Relaxed point defects in Sc2MgO (R-3m)

Each is one defect in a periodic cell, named by the atoms that it adds and removes. Nearby atoms may have rearranged, and its site needn't be the most stable one. Unless it was free, the lattice is the bulk crystal's, which may come from another functional.

One interstitial H atom (HMg16O16Sc32), relaxed in PBEsol with the lattice free:
65
Lattice="-6.4129 -3.7025 -7.5728 0 -7.4049 7.5728 -6.4129 3.7025 7.5728" pbc="T T T"
Sc -6.412 -5.556 -5.02
Sc -8.016 -2.776 -4.982
Sc -4.808 -2.776 -4.982
Sc -6.412 -3.712 -2.611
H -6.412 -5.556 -1.872
Mg -6.412 -11.095 -0.012
Mg -11.209 -2.786 -0.012
Mg -8.016 -2.781 -0.003
Mg -4.808 -2.781 -0.003
Mg -1.615 -2.786 -0.012
Mg -9.616 -0.001 -0.002
Mg -6.412 0.001 0.006
Mg -3.207 -0.001 -0.002
Mg -6.412 -5.556 0.079
Sc -9.617 -7.406 2.598
Sc -6.412 -7.41 2.588
Sc -3.207 -7.406 2.598
Sc -11.219 -4.632 2.591
Sc -8.018 -4.628 2.588
Sc -4.805 -4.628 2.588
Sc -1.604 -4.632 2.591
Sc -9.615 -1.854 2.591
Sc -6.412 -1.855 2.598
Sc -3.208 -1.854 2.591
Sc -8.016 0.923 2.601
Sc -4.807 0.923 2.601
O -9.616 -9.254 3.783
O -3.207 -9.254 3.783
O -6.412 -9.248 3.777
O -11.217 -6.482 3.783
O -8.017 -6.482 3.784
O -4.807 -6.482 3.784
O -1.607 -6.482 3.783
O -9.609 -3.71 3.777
O -6.412 -3.703 3.784
O -3.214 -3.71 3.777
O -11.23 -0.933 3.768
O -8.012 -0.931 3.783
O -4.811 -0.931 3.783
O -1.593 -0.933 3.768
O -6.412 1.849 3.787
Sc -8.012 -8.333 4.973
Sc -4.811 -8.333 4.973
Sc -9.617 -5.553 4.973
Sc -6.412 -5.556 4.971
Sc -3.206 -5.553 4.973
Sc -11.228 -2.775 4.962
Sc -8.016 -2.781 4.973
Sc -4.807 -2.781 4.973
Sc -1.596 -2.775 4.962
Sc -9.624 -0.006 4.963
Sc -6.412 -0.006 4.973
Sc -3.199 -0.006 4.963
Mg -11.223 -4.63 7.57
Mg -8.012 -4.632 7.579
Mg -4.811 -4.632 7.579
Mg -1.6 -4.63 7.57
Mg -9.619 -1.852 7.57
Mg -6.412 -1.855 7.571
Mg -3.204 -1.852 7.57
Sc -6.412 -3.703 10.173
O -6.412 0.008 11.341
Sc -8.018 -4.628 12.546
Sc -4.805 -4.628 12.546
Sc -6.412 -1.846 12.536
